Relaxed point defects in Li3Ga7N8 (Pmc21)

Each is one defect in a periodic cell, named by the atoms that it adds and removes. Nearby atoms may have rearranged, and its site needn't be the most stable one. Unless it was free, the lattice is the bulk crystal's, which may come from another functional.

N in place of one Ga atom (Ga55Li24N65, charge +2), loosely relaxed in r2SCAN:
144
Lattice="6.4044 -5.593 0 -6.4044 -5.593 0 0 0 -21.8648" pbc="T T T"
Li 0.064 -11.115 -21.84
Li 0.067 -5.695 -21.846
Li 3.132 -5.694 -21.846
Li -3.268 -5.522 -21.839
Ga -1.592 -8.26 -21.533
Ga -1.607 -2.664 -21.527
Ga 1.601 -2.743 -21.532
Li 1.599 -6.659 -19.952
Li -4.805 -6.311 -20.01
Li -1.62 -6.275 -20.007
Li 4.819 -6.269 -20.008
Li 0.189 -9.361 -19.909
Li -0.021 -3.917 -19.925
Li 3.224 -3.914 -19.925
Li -3.395 -3.768 -19.91
N -1.588 -8.403 -19.025
N -1.616 -2.81 -19.028
N 1.6 -2.824 -19.019
N 0.015 -11.159 -18.857
N -3.219 -5.567 -18.858
N -0.005 -5.606 -18.858
N 3.205 -5.606 -18.858
N 1.6 -8.397 -18.819
Ga -3.209 -7.454 -18.214
Ga 0.005 -1.859 -18.215
Ga -0.015 -7.454 -18.133
Ga 3.215 -7.454 -18.134
Ga -1.62 -4.66 -18.114
Ga 1.6 -4.692 -18.126
Ga 4.819 -4.66 -18.112
Ga -4.804 -4.663 -18.039
N -3.204 -7.468 -16.269
N -0.003 -1.873 -16.27
N -0.016 -7.458 -16.208
N 3.216 -7.459 -16.208
N 1.599 -4.656 -16.208
N -1.606 -4.648 -16.202
N 4.804 -4.648 -16.2
N -4.805 -4.664 -16.144
Ga -1.612 -8.39 -15.555
Ga 1.6 -8.386 -15.554
Ga -3.196 -5.612 -15.556
Ga -0.004 -5.593 -15.559
Ga 3.202 -5.595 -15.559
Ga -1.592 -2.798 -15.556
Ga 1.599 -2.798 -15.582
Ga -0.01 -0.019 -15.555
N -1.606 -8.395 -13.621
N 1.6 -8.392 -13.618
N -3.198 -5.612 -13.625
N -0.001 -5.6 -13.627
N 3.201 -5.603 -13.627
N -1.598 -2.803 -13.622
N 1.599 -2.799 -13.641
N -0.007 -0.017 -13.625
Ga -3.207 -7.452 -12.995
Ga -0.005 -7.445 -13.001
Ga 3.204 -7.447 -12.999
Ga 0.002 -1.859 -12.995
Ga -4.804 -4.681 -12.948
Ga -1.602 -4.677 -12.935
Ga 1.601 -4.671 -12.944
Ga 4.801 -4.677 -12.935
Li -0.002 -11.18 -10.961
N -3.204 -7.478 -11.01
N -0.002 -7.476 -11.014
N 3.202 -7.477 -11.013
Li -3.202 -5.586 -10.962
Li 0.001 -5.585 -10.962
Li 3.199 -5.585 -10.962
N -4.805 -4.66 -11.04
N -1.601 -4.657 -11.03
N 1.6 -4.654 -11.036
N 4.802 -4.657 -11.029
N -0.001 -1.885 -11.011
Ga -1.602 -8.453 -10.778
Ga 1.6 -8.455 -10.798
Ga -1.603 -2.861 -10.777
Ga 1.6 -2.859 -10.776
Li -4.805 -4.859 -9.128
Li -1.594 -4.86 -9.123
Li 4.794 -4.859 -9.122
Li 1.6 -4.843 -9.122
Li -3.201 -7.321 -9.02
Li 0.003 -7.318 -9.024
Li 3.197 -7.318 -9.024
Li -0.003 -1.727 -9.021
N -1.605 -8.363 -7.961
N -1.599 -2.77 -7.963
N 1.6 -2.774 -7.955
N 1.6 -8.363 -7.947
N -3.202 -5.603 -7.876
N -0.004 -5.594 -7.872
N 3.204 -5.594 -7.871
N -0.002 -0.01 -7.875
Ga -0.009 -9.323 -7.247
Ga 1.6 -6.51 -7.156
Ga -3.195 -3.73 -7.248
Ga -0.002 -3.722 -7.229
Ga 3.202 -3.722 -7.227
Ga -4.804 -6.523 -7.147
Ga -1.601 -6.523 -7.146
Ga 4.802 -6.523 -7.146
N -0.014 -9.331 -5.27
N -3.19 -3.736 -5.27
N -4.804 -6.536 -5.202
N -1.602 -6.532 -5.196
N 1.6 -6.515 -5.214
N 4.802 -6.532 -5.197
N -0.003 -3.727 -5.247
N 3.204 -3.726 -5.245
Ga 1.6 -8.396 -4.717
Ga -1.603 -8.392 -4.609
Ga -6.401 -5.59 -4.602
Ga -3.207 -5.589 -4.602
Ga -0.008 -5.576 -4.605
Ga 3.207 -5.576 -4.604
Ga -1.6 -2.799 -4.61
Ga 1.6 -2.805 -4.598
N 1.601 -8.388 -2.768
N 0.006 -11.166 -2.625
N -1.595 -8.391 -2.624
N -3.21 -5.571 -2.625
N 0.002 -5.591 -2.614
N 3.197 -5.592 -2.613
N -1.609 -2.796 -2.625
N 1.6 -2.806 -2.639
Ga 1.599 -6.571 -2.172
Ga 0.038 -9.307 -2.136
Ga -3.24 -3.712 -2.138
Ga -1.617 -6.515 -1.954
Ga 4.817 -6.515 -1.954
Ga -0.002 -3.729 -1.996
Ga 3.201 -3.73 -1.997
Ga -4.803 -6.544 -1.943
N 0.416 -9.087 -0.075
N 1.599 -7.029 -0.105
N -3.627 -3.491 -0.076
N 1.6 -8.336 -0.016
N -4.804 -6.558 -0.046
N -1.615 -6.48 -0.046
N 4.814 -6.48 -0.046
N -0.044 -3.737 -0.017
N 3.245 -3.737 -0.018

N in place of one Ga atom (Ga55Li24N65, charge -2), loosely relaxed in r2SCAN:
144
Lattice="6.4044 -5.593 0 -6.4044 -5.593 0 0 0 -21.8648" pbc="T T T"
Li 0.023 -11.045 -21.858
Ga -1.662 -8.355 -21.77
Li -3.199 -5.57 -21.847
Ga -1.58 -2.725 -21.719
Ga 1.623 -2.702 -21.684
N 0.913 -7.989 -21.413
Li -3.566 -3.612 -20.212
Li 1.491 -6.78 -20.056
Li -1.615 -6.348 -20.054
Li 0.237 -9.136 -20.01
Li -4.801 -6.293 -20.031
Li 4.827 -6.346 -20.028
Li -0.005 -3.87 -19.95
Li 3.213 -3.926 -19.95
N -1.582 -8.409 -18.87
N -1.574 -2.795 -18.859
N 1.619 -2.838 -18.895
N -6.364 -5.579 -18.805
N -3.212 -5.597 -18.804
N -0.011 -5.605 -18.812
N 3.233 -5.608 -18.8
N 1.628 -8.401 -18.636
Ga -3.191 -7.469 -18.157
Ga 0.027 -1.867 -18.151
Ga -0.01 -7.451 -18.082
Ga 3.242 -7.463 -18.094
Ga 1.61 -4.707 -18.11
Ga 4.851 -4.656 -18.095
Ga -1.631 -4.645 -18.115
Ga -4.776 -4.66 -18.032
N -3.192 -7.469 -16.188
N -1.595 -4.655 -16.159
N 1.612 -4.668 -16.161
N 0.021 -1.872 -16.184
N -0.004 -7.454 -16.135
N 3.232 -7.449 -16.137
N -4.791 -4.674 -16.1
N 4.823 -4.659 -16.149
Ga -1.598 -8.397 -15.523
Ga 1.617 -8.391 -15.535
Ga -3.184 -5.614 -15.519
Ga 0.004 -5.594 -15.52
Ga 3.219 -5.595 -15.517
Ga -1.58 -2.801 -15.526
Ga 1.616 -2.809 -15.54
Ga 0.011 -0.021 -15.513
N -1.596 -8.4 -13.58
N 1.608 -8.398 -13.586
N -3.189 -5.617 -13.576
N 0.007 -5.604 -13.577
N 3.211 -5.607 -13.574
N -1.588 -2.808 -13.581
N 1.61 -2.806 -13.591
N 0.003 -0.021 -13.571
Ga 0.008 -7.458 -12.957
Ga 3.21 -7.461 -12.957
Ga -3.195 -7.463 -12.948
Ga -4.794 -4.676 -12.903
Ga -1.595 -4.674 -12.894
Ga 1.61 -4.672 -12.899
Ga 4.809 -4.673 -12.893
Ga 0.009 -1.869 -12.949
N -3.199 -7.494 -10.978
N 0.004 -7.491 -10.983
N 3.208 -7.491 -10.984
N -4.798 -4.668 -11.002
N -1.596 -4.666 -10.997
N 1.606 -4.665 -10.999
N 4.808 -4.666 -10.995
N 0.004 -1.9 -10.98
Li -6.4 -5.593 -10.935
Li -3.197 -5.594 -10.927
Li 0.005 -5.592 -10.934
Li 3.206 -5.592 -10.934
Ga -1.597 -8.465 -10.674
Ga 1.606 -8.466 -10.685
Ga -1.598 -2.872 -10.674
Ga 1.604 -2.872 -10.675
Li -4.808 -4.891 -9.121
Li -1.595 -4.892 -9.12
Li 1.599 -4.878 -9.115
Li 4.797 -4.889 -9.115
Li -3.207 -7.302 -9.022
Li 0.004 -7.297 -9.029
Li 3.204 -7.292 -9.028
Li -0.002 -1.704 -9.023
N -1.607 -8.37 -8.067
N 1.599 -8.366 -8.065
N -1.6 -2.771 -8.066
N 1.596 -2.775 -8.057
N -3.208 -5.607 -7.93
N -0.006 -5.601 -7.926
N 3.2 -5.6 -7.921
N -0.005 -0.011 -7.924
Ga -0.008 -9.321 -7.292
Ga -3.197 -3.728 -7.302
Ga -0.005 -3.723 -7.279
Ga 3.195 -3.724 -7.274
Ga -4.809 -6.525 -7.171
Ga -1.607 -6.529 -7.18
Ga 1.597 -6.521 -7.183
Ga 4.799 -6.523 -7.168
N -3.185 -3.726 -5.355
N -0.017 -9.318 -5.342
N -4.819 -6.525 -5.254
N -1.611 -6.529 -5.264
N 1.59 -6.528 -5.27
N 4.79 -6.52 -5.251
N -0.002 -3.719 -5.326
N 3.188 -3.724 -5.315
Ga 1.61 -8.41 -4.706
Ga -0.014 -11.164 -4.617
Ga -1.614 -8.391 -4.647
Ga -3.213 -5.572 -4.633
Ga -0.013 -5.576 -4.636
Ga 3.183 -5.585 -4.616
Ga -1.601 -2.793 -4.636
Ga 1.593 -2.792 -4.633
N 1.632 -8.429 -2.802
N -0.014 -11.148 -2.671
N -1.616 -8.393 -2.708
N -3.225 -5.565 -2.716
N -0.015 -5.592 -2.695
N 3.159 -5.617 -2.661
N -1.585 -2.775 -2.713
N 1.598 -2.788 -2.691
Ga 0.054 -9.273 -2.106
Ga 1.557 -6.64 -2.075
Ga 3.185 -3.763 -2.077
Ga -0.005 -3.737 -2.055
Ga -4.805 -6.487 -1.996
Ga -1.647 -6.496 -2.015
Ga 4.8 -6.506 -1.982
Ga -3.205 -3.713 -1.975
N 0.127 -9.034 -0.16
N 1.381 -6.87 -0.184
N -1.652 -6.558 -0.111
N -4.817 -6.496 -0.084
N 4.81 -6.476 -0.073
N -3.04 -3.759 -0.132
N 3.168 -3.787 -0.08
N 0.065 -3.705 -0.073
Li 3.041 -5.765 0
Li -0.054 -5.603 -0.014

N in place of one Ga atom (Ga55Li24N65, charge +1, atomic moments summing to 0.8 μB), loosely relaxed in r2SCAN:
144
Lattice="6.4044 -5.593 0 -6.4044 -5.593 0 0 0 -21.8648" pbc="T T T"
Li 0.058 -11.11 -21.862
Li 0.081 -5.698 -21.858
Li 3.119 -5.698 -21.858
Li -3.262 -5.517 -21.861
Ga -1.535 -8.273 -21.581
Ga -1.67 -2.679 -21.578
Ga 1.599 -2.746 -21.57
Li 1.599 -6.693 -20.011
Li -4.804 -6.312 -20.025
Li -1.621 -6.28 -20.026
Li 4.821 -6.277 -20.027
Li 0.214 -9.35 -19.949
Li -0.032 -3.907 -19.943
Li 3.234 -3.906 -19.943
Li -3.42 -3.757 -19.949
N -1.587 -8.402 -18.997
N -1.617 -2.809 -18.999
N 1.6 -2.827 -19.006
N 0.018 -11.164 -18.855
N -3.222 -5.572 -18.855
N -0.012 -5.603 -18.854
N 3.211 -5.603 -18.854
N 1.6 -8.4 -18.796
Ga -3.209 -7.459 -18.207
Ga 0.004 -1.866 -18.208
Ga -0.014 -7.452 -18.134
Ga 3.214 -7.452 -18.135
Ga -1.625 -4.655 -18.115
Ga 1.6 -4.694 -18.133
Ga 4.825 -4.656 -18.114
Ga -4.804 -4.663 -18.042
N -3.2 -7.464 -16.253
N -0.004 -1.872 -16.253
N -0.015 -7.455 -16.202
N 3.213 -7.456 -16.203
N 1.6 -4.658 -16.204
N 4.806 -4.65 -16.193
N -1.607 -4.648 -16.194
N -4.806 -4.665 -16.141
Ga 1.601 -2.799 -15.575
Ga -1.608 -8.391 -15.546
Ga 1.599 -8.385 -15.548
Ga -3.198 -5.609 -15.542
Ga -0.004 -5.593 -15.549
Ga 3.203 -5.595 -15.548
Ga -1.598 -2.796 -15.547
Ga -0.008 -0.018 -15.541
N -1.608 -8.397 -13.61
N 1.6 -8.392 -13.608
N -3.197 -5.61 -13.611
N -0.001 -5.602 -13.615
N 3.201 -5.599 -13.614
N -1.599 -2.804 -13.611
N 1.602 -2.799 -13.63
N -0.008 -0.022 -13.61
Ga -3.206 -7.451 -12.981
Ga -0.005 -7.448 -12.99
Ga 3.204 -7.445 -12.99
Ga 0.002 -1.863 -12.981
Ga -4.806 -4.681 -12.932
Ga -1.6 -4.678 -12.917
Ga 1.599 -4.673 -12.926
Ga 4.802 -4.679 -12.917
N -3.205 -7.483 -11.001
N -0.002 -7.481 -11.005
N 3.202 -7.481 -11.006
N -4.804 -4.666 -11.024
N -1.602 -4.665 -11.013
N 1.6 -4.661 -11.02
N 4.802 -4.665 -11.012
N 0 -1.89 -11.001
Li -0.001 -11.182 -10.94
Li -3.203 -5.589 -10.94
Li 0.001 -5.588 -10.942
Li 3.2 -5.587 -10.942
Ga -1.602 -8.458 -10.766
Ga 1.6 -8.459 -10.788
Ga -1.602 -2.865 -10.765
Ga 1.6 -2.864 -10.761
Li -4.805 -4.853 -9.115
Li -1.595 -4.857 -9.11
Li 4.796 -4.856 -9.109
Li 1.6 -4.841 -9.11
Li -3.202 -7.324 -9.014
Li 0.002 -7.321 -9.019
Li 3.198 -7.322 -9.019
Li -0.002 -1.73 -9.014
N -1.606 -8.364 -7.969
N 1.6 -8.363 -7.956
N -1.598 -2.77 -7.97
N 1.6 -2.775 -7.961
N -3.204 -5.602 -7.88
N -0.004 -5.593 -7.877
N 3.204 -5.593 -7.877
N -0.001 -0.009 -7.879
Ga -0.009 -9.321 -7.246
Ga 1.6 -6.509 -7.156
Ga -3.195 -3.729 -7.247
Ga -0.001 -3.721 -7.224
Ga 3.201 -3.722 -7.223
Ga -4.804 -6.523 -7.145
Ga -1.602 -6.522 -7.146
Ga 4.802 -6.522 -7.147
N -0.012 -9.326 -5.281
N -3.192 -3.734 -5.282
N -0.002 -3.722 -5.253
N 3.204 -3.724 -5.252
N -4.804 -6.534 -5.207
N -1.601 -6.53 -5.207
N 1.599 -6.515 -5.225
N 4.802 -6.531 -5.208
Ga 1.6 -8.394 -4.701
Ga 0.001 -11.177 -4.6
Ga -1.6 -8.39 -4.608
Ga -3.205 -5.584 -4.601
Ga -0.005 -5.576 -4.602
Ga 3.205 -5.578 -4.603
Ga -1.604 -2.798 -4.608
Ga 1.602 -2.802 -4.596
N 1.6 -8.387 -2.777
N 0.003 -11.165 -2.637
N -1.592 -8.387 -2.64
N -3.207 -5.573 -2.637
N 0.007 -5.584 -2.633
N 3.192 -5.588 -2.634
N -1.614 -2.793 -2.64
N 1.601 -2.807 -2.638
Ga 0.047 -9.3 -2.117
Ga 1.598 -6.581 -2.113
Ga -3.253 -3.708 -2.117
Ga -4.804 -6.535 -1.96
Ga -1.608 -6.51 -1.971
Ga 4.81 -6.51 -1.971
Ga -0.013 -3.728 -2.015
Ga 3.212 -3.733 -2.016
N 0.387 -9.1 -0.107
N 1.6 -6.985 -0.136
N -4.804 -6.555 -0.058
N -1.611 -6.484 -0.06
N 4.812 -6.483 -0.06
N -3.592 -3.506 -0.107
N 1.6 -8.328 -0.014
N -0.06 -3.729 -0.032
N 3.259 -3.729 -0.033

N in place of one Ga atom (Ga55Li24N65, charge -1, atomic moments summing to 0.7 μB), loosely relaxed in r2SCAN:
144
Lattice="6.4044 -5.593 0 -6.4044 -5.593 0 0 0 -21.8648" pbc="T T T"
Li 0.024 -11.035 -21.837
Li 3.039 -5.77 -21.838
Li -3.195 -5.568 -21.822
Li -0.027 -5.615 -21.844
Ga -1.669 -8.351 -21.68
Ga -1.588 -2.727 -21.721
Ga 1.616 -2.704 -21.653
N 0.929 -7.998 -21.439
Li -3.527 -3.615 -20.176
Li 1.526 -6.801 -20.053
Li 0.263 -9.166 -20.01
Li 4.829 -6.362 -20.03
Li -4.798 -6.283 -20.031
Li -1.618 -6.321 -20.044
Li -0.014 -3.868 -19.952
Li 3.195 -3.938 -19.947
N -1.582 -8.409 -18.913
N -1.574 -2.794 -18.873
N 1.617 -2.838 -18.924
N -6.362 -5.571 -18.822
N -3.211 -5.589 -18.814
N -0.011 -5.607 -18.825
N 3.229 -5.617 -18.815
N 1.631 -8.401 -18.667
Ga -3.193 -7.465 -18.185
Ga 0.027 -1.859 -18.167
Ga -0.009 -7.451 -18.097
Ga 3.247 -7.463 -18.092
Ga 1.607 -4.713 -18.126
Ga 4.846 -4.66 -18.117
Ga -1.627 -4.643 -18.12
Ga -4.775 -4.664 -18.032
N -3.189 -7.471 -16.211
N -0.004 -7.454 -16.152
N -1.594 -4.655 -16.168
N 1.611 -4.661 -16.178
N 4.821 -4.655 -16.167
N 0.021 -1.87 -16.199
N 3.234 -7.45 -16.139
N -4.788 -4.672 -16.103
Ga 1.616 -2.804 -15.558
Ga -1.599 -8.399 -15.535
Ga 1.616 -8.389 -15.544
Ga -3.18 -5.616 -15.534
Ga 0.007 -5.59 -15.537
Ga 3.216 -5.589 -15.535
Ga -1.575 -2.804 -15.536
Ga 0.008 -0.017 -15.53
N -1.596 -8.402 -13.587
N 1.61 -8.397 -13.587
N -3.188 -5.619 -13.588
N 0.009 -5.603 -13.59
N 3.211 -5.604 -13.587
N -1.587 -2.809 -13.587
N 1.61 -2.806 -13.602
N 0.003 -0.02 -13.585
Ga -3.196 -7.461 -12.967
Ga 0.007 -7.453 -12.979
Ga 3.214 -7.454 -12.978
Ga 0.012 -1.866 -12.971
Ga -4.793 -4.682 -12.921
Ga -1.593 -4.681 -12.909
Ga 1.609 -4.674 -12.912
Ga 4.81 -4.679 -12.906
N -3.199 -7.49 -10.986
N 0.003 -7.488 -10.994
N 3.207 -7.487 -10.993
Li -6.4 -5.592 -10.953
Li 0.005 -5.592 -10.951
Li 3.205 -5.591 -10.95
N -4.799 -4.667 -11.014
N -1.597 -4.666 -11.004
N 1.605 -4.665 -11.006
N 4.808 -4.666 -11
N 0.006 -1.896 -10.988
Li -3.198 -5.593 -10.946
Ga -1.597 -8.462 -10.726
Ga 1.606 -8.463 -10.749
Ga -1.598 -2.869 -10.731
Ga 1.604 -2.87 -10.724
Li -4.808 -4.872 -9.122
Li -1.597 -4.873 -9.118
Li 1.597 -4.866 -9.115
Li 4.797 -4.874 -9.114
Li -3.206 -7.314 -9.021
Li 0.004 -7.311 -9.027
Li 3.198 -7.308 -9.026
Li -0.005 -1.717 -9.022
N -1.611 -8.367 -8.017
N 1.596 -8.364 -8.015
N -1.6 -2.768 -8.021
N 1.597 -2.774 -8.011
N -3.209 -5.605 -7.916
N -0.008 -5.598 -7.91
N 3.198 -5.598 -7.907
N -0.007 -0.011 -7.909
Ga -0.009 -9.322 -7.27
Ga -3.2 -3.728 -7.278
Ga -0.005 -3.724 -7.255
Ga 3.194 -3.728 -7.251
Ga -4.81 -6.521 -7.16
Ga -1.609 -6.522 -7.167
Ga 1.595 -6.519 -7.171
Ga 4.797 -6.521 -7.157
N -0.02 -9.322 -5.326
N -1.616 -6.535 -5.254
N 1.588 -6.526 -5.262
N -3.185 -3.733 -5.341
N -0.007 -3.726 -5.306
N 3.188 -3.728 -5.296
N -4.82 -6.531 -5.244
N 4.789 -6.523 -5.241
Ga 1.611 -8.411 -4.707
Ga -0.013 -11.167 -4.607
Ga -1.614 -8.393 -4.628
Ga -3.215 -5.575 -4.615
Ga -0.019 -5.584 -4.622
Ga 3.182 -5.588 -4.605
Ga -1.607 -2.796 -4.617
Ga 1.587 -2.797 -4.614
N 1.633 -8.424 -2.809
N -0.013 -11.14 -2.668
N -1.623 -8.392 -2.695
N -3.227 -5.573 -2.701
N -0.023 -5.595 -2.688
N 3.154 -5.61 -2.658
N -1.587 -2.773 -2.701
N 1.594 -2.792 -2.679
Ga 0.053 -9.262 -2.112
Ga 1.55 -6.637 -2.088
Ga -4.809 -6.492 -1.978
Ga -1.65 -6.502 -1.983
Ga 4.801 -6.502 -1.976
Ga 3.183 -3.757 -2.048
Ga -3.212 -3.715 -1.964
Ga -0.01 -3.741 -2.038
N 0.125 -9.007 -0.173
N 1.405 -6.896 -0.188
N -1.636 -6.559 -0.084
N -4.82 -6.5 -0.073
N 4.811 -6.476 -0.074
N 3.169 -3.785 -0.063
N -3.068 -3.74 -0.119
N 0.061 -3.709 -0.067

Li in place of one N atom (Ga56Li25N63, charge +2), loosely relaxed in r2SCAN:
144
Lattice="6.4044 -5.593 0 -6.4044 -5.593 0 0 0 -21.8648" pbc="T T T"
Li -0.006 -11.134 -21.83
Li -3.157 -5.597 -21.816
Ga 1.737 -8.163 -21.643
Li 0.031 -5.527 -21.618
Ga -1.563 -2.714 -21.592
Ga 1.601 -2.689 -21.599
Ga -1.676 -8.391 -21.455
Li 0.121 -9.441 -19.971
Li -4.803 -6.283 -20.036
Li -1.626 -6.316 -20.016
Li 4.787 -6.282 -20.043
Li -3.211 -3.858 -19.939
Li 3.12 -3.933 -19.926
Li 0.015 -3.805 -19.892
Li 1.64 -6.459 -19.789
N -1.605 -8.399 -19.047
N 1.621 -8.38 -18.957
N -1.587 -2.805 -18.979
N 1.602 -2.809 -18.976
N 0.012 -11.156 -18.869
N -3.198 -5.574 -18.862
N 0.012 -5.585 -18.895
N 3.202 -5.592 -18.838
Ga -3.21 -7.452 -18.202
Ga -0.017 -7.459 -18.184
Ga 0.008 -1.841 -18.188
Ga 3.246 -7.462 -18.149
Ga -4.793 -4.66 -18.086
Ga -1.597 -4.654 -18.105
Ga 1.6 -4.65 -18.078
Ga 4.816 -4.65 -18.12
N -3.194 -7.458 -16.264
N 0 -7.456 -16.255
N 0.006 -1.857 -16.251
N 3.213 -7.459 -16.227
N -4.795 -4.645 -16.187
N -1.589 -4.648 -16.2
N 1.603 -4.648 -16.183
N 4.81 -4.641 -16.211
Ga -1.6 -8.383 -15.563
Ga 1.605 -8.381 -15.557
Ga -6.402 -5.594 -15.557
Ga -3.191 -5.601 -15.559
Ga 3.214 -5.594 -15.554
Ga -1.587 -2.791 -15.553
Ga 1.607 -2.782 -15.563
Ga 0.004 -5.598 -15.547
N -1.597 -8.39 -13.632
N 1.606 -8.39 -13.625
N -3.195 -5.604 -13.632
N 0.004 -5.607 -13.624
N 3.21 -5.6 -13.628
N -1.594 -2.799 -13.624
N 1.608 -2.795 -13.63
N 0.003 -0.013 -13.631
Ga -3.197 -7.444 -12.993
Ga 0.003 -7.448 -12.992
Ga 3.21 -7.443 -12.996
Ga 0.007 -1.854 -12.99
Ga -4.799 -4.68 -12.938
Ga -1.597 -4.676 -12.928
Ga 1.606 -4.674 -12.934
Ga 4.811 -4.675 -12.932
N -3.197 -7.481 -11.013
N 0.004 -7.481 -11.011
N 3.206 -7.481 -11.014
Li 0.005 -5.589 -10.95
Li 3.206 -5.589 -10.951
N -4.799 -4.667 -11.032
N -1.597 -4.666 -11.024
N 1.606 -4.665 -11.028
N 4.808 -4.665 -11.027
N 0.005 -1.889 -11.01
Li -6.401 -5.59 -10.939
Li -3.198 -5.589 -10.939
Ga -1.596 -8.458 -10.786
Ga 1.605 -8.46 -10.8
Ga -1.597 -2.866 -10.782
Ga 1.606 -2.866 -10.784
Li -4.804 -4.85 -9.118
Li -1.594 -4.85 -9.113
Li 4.803 -4.85 -9.116
Li 1.602 -4.848 -9.113
Li -3.195 -7.329 -9.024
Li 0.009 -7.33 -9.019
Li 3.19 -7.327 -9.023
Li 0.003 -1.74 -9.023
N -1.601 -8.371 -7.956
N -1.597 -2.782 -7.965
N 1.602 -2.783 -7.961
N 1.601 -8.369 -7.94
N -3.201 -5.606 -7.873
N 0.002 -5.605 -7.857
N 3.2 -5.604 -7.859
N 0 -0.012 -7.874
Ga -0.004 -9.325 -7.236
Ga -4.803 -6.534 -7.157
Ga -1.602 -6.53 -7.15
Ga 4.805 -6.535 -7.158
Ga -3.197 -3.732 -7.244
Ga 0.003 -3.729 -7.229
Ga 3.203 -3.726 -7.234
Ga 1.6 -6.526 -7.143
N -0.007 -9.336 -5.255
N -3.197 -3.734 -5.267
N 3.205 -3.725 -5.255
N -4.806 -6.547 -5.217
N -1.609 -6.538 -5.201
N 1.601 -6.534 -5.181
N 4.803 -6.548 -5.216
N 0.002 -3.735 -5.249
Ga 1.601 -8.421 -4.662
Ga 3.226 -5.573 -4.65
Ga -1.6 -8.398 -4.613
Ga -3.218 -5.585 -4.635
Ga -0.02 -5.582 -4.628
Ga -1.599 -2.812 -4.614
Ga 1.601 -2.808 -4.607
Ga -0.001 -0.014 -4.63
N 1.59 -8.412 -2.668
N -3.253 -5.563 -2.672
N 3.237 -5.573 -2.651
N -1.595 -2.817 -2.653
N -0.008 -0.03 -2.669
N -1.59 -8.382 -2.641
N -0.018 -5.612 -2.617
N 1.606 -2.809 -2.646
Ga 1.655 -6.521 -2.284
Ga -0.013 -9.417 -2.078
Ga 4.823 -6.554 -1.976
Ga -4.821 -6.532 -1.971
Ga -1.727 -6.488 -2.028
Ga -3.192 -3.734 -2.028
Ga 0.009 -3.739 -2.009
Ga 3.21 -3.714 -2.015
Li -0.043 -7.407 -0.913
N 0.052 -9.159 -0.088
N -1.519 -6.583 -0.086
N -4.791 -6.493 -0.067
N 4.76 -6.507 -0.07
Li 3.102 -5.665 -0.075
N -3.171 -3.674 -0.049
N 0.026 -3.693 -0.027
N 3.153 -3.749 -0.027
